Relaxed point defects in Bi3SbTe6 (R-3m)

Each is one defect in a periodic cell, named by the atoms that it adds and removes. Nearby atoms may have rearranged, and its site needn't be the most stable one. Unless it was free, the lattice is the bulk crystal's, which may come from another functional.

One interstitial Cu atom (Bi36CuSb12Te72, charge +1), relaxed in r2SCAN+rVV10:
121
Lattice="-4.3684 -12.6104 10.4422 -13.1051 2.5221 10.4422 -13.1051 -2.5221 -10.4422" pbc="T T T"
Te -13.087 -2.514 -10.409
Te -15.356 -3.81 -6.647
Te -13.095 -2.519 -3.811
Te -15.334 -6.273 -3.738
Te -17.466 -2.577 -3.736
Te -8.726 -2.574 -3.733
Bi -15.31 -8.841 -2.013
Sb -17.484 -5.064 -2.021
Bi -13.11 -5.044 -2.048
Sb -8.712 -5.035 -2.04
Bi -19.674 -1.271 -2.034
Bi -15.283 -1.271 -2.037
Bi -10.945 -1.258 -2.042
Bi -6.601 -1.223 -1.951
Te -19.658 -11.349 0.027
Te -15.286 -11.348 0.022
Te -21.845 -7.565 0.024
Te -17.471 -7.569 0.019
Te -13.093 -7.56 0.017
Te -8.724 -7.576 0.047
Te -19.656 -3.786 0.017
Te -15.287 -3.783 0.011
Te -10.921 -3.767 0.041
Te -6.557 -3.785 0.037
Te -21.843 0.005 0.02
Te -17.469 0.003 0.01
Te -8.753 0.009 0.037
Te -4.368 0.008 0.044
Te -24.008 -3.772 0.054
Sb -21.902 -2.555 1.919
Sb -13.021 -2.551 1.915
Sb -17.461 -10.08 2.042
Bi -17.468 -2.55 2.038
Bi -19.655 -13.849 2.085
Bi -15.259 -13.848 2.089
Bi -21.831 -10.09 2.075
Bi -13.1 -10.079 2.066
Bi -24.033 -6.319 2.084
Bi -19.642 -6.298 2.066
Bi -15.288 -6.296 2.064
Bi -10.906 -6.294 2.092
Bi -6.54 -6.276 2.103
Bi -26.217 -2.522 2.096
Bi -8.709 -2.519 2.101
Sb -4.353 -2.505 2.062
Te -21.855 -4.973 3.741
Te -13.102 -4.964 3.747
Te -13.105 -12.6 3.838
Te -17.47 -12.545 3.788
Te -24.088 -8.873 3.789
Te -19.601 -8.858 3.775
Te -15.352 -8.852 3.775
Te -10.852 -8.862 3.753
Te -6.64 -8.863 3.764
Te -17.47 -5.05 3.832
Te -4.362 -4.972 3.797
Te -23.962 -1.305 3.752
Te -19.708 -1.288 3.792
Te -15.24 -1.305 3.78
Te -10.997 -1.315 3.758
Te -6.491 -1.289 3.8
Te -21.838 -12.606 3.853
Te -26.212 -5.046 3.857
Te -8.733 -5.038 3.864
Cu -17.455 -0.017 4.278
Te -21.832 -7.56 6.633
Te -13.103 -7.564 6.649
Te -4.364 -7.561 6.642
Te -8.733 -0.001 6.629
Te -24.075 -11.312 6.706
Te -19.588 -11.31 6.709
Te -15.335 -11.304 6.706
Te -10.866 -11.314 6.724
Te -6.608 -11.317 6.723
Te -26.203 -7.62 6.706
Te -17.465 -7.622 6.706
Te -8.736 -7.633 6.717
Te -15.23 -3.751 6.726
Te -10.979 -3.754 6.707
Te -6.49 -3.752 6.704
Te -23.949 -3.743 6.705
Te -19.695 -3.75 6.707
Te -13.105 -0.06 6.717
Te -17.47 -0.004 6.831
Sb -26.226 -10.089 8.426
Bi -21.846 -10.082 8.408
Sb -17.477 -10.091 8.431
Bi -13.111 -10.068 8.428
Bi -4.377 -10.07 8.413
Bi -24.026 -6.316 8.398
Bi -19.67 -6.331 8.407
Bi -15.279 -6.335 8.433
Bi -10.936 -6.322 8.428
Bi -6.551 -6.325 8.421
Sb -13.14 -2.546 8.428
Bi -8.746 -2.528 8.393
Bi -10.914 1.254 8.39
Sb -8.75 -10.097 8.451
Bi -17.476 -2.583 8.499
Bi -15.243 1.291 8.493
Te -17.469 -12.6 10.465
Te -24.026 -8.825 10.458
Te -19.649 -8.826 10.47
Te -15.296 -8.829 10.479
Te -10.919 -8.824 10.474
Te -17.476 -5.063 10.485
Te -13.108 -5.044 10.47
Te -15.285 -1.268 10.483
Sb -21.826 -7.477 12.368
Bi -24.044 -11.331 12.477
Bi -19.636 -11.339 12.485
Bi -15.3 -11.332 12.547
Bi -10.9 -11.329 12.53
Sb -13.099 -7.561 12.495
Bi -15.265 -3.774 12.53
Bi -17.468 -7.578 12.551
Te -21.859 -10.048 14.219
Te -13.11 -10.023 14.237
Te -15.232 -6.341 14.242
Te -17.486 -10.095 14.301
Te -15.224 -8.786 17.145
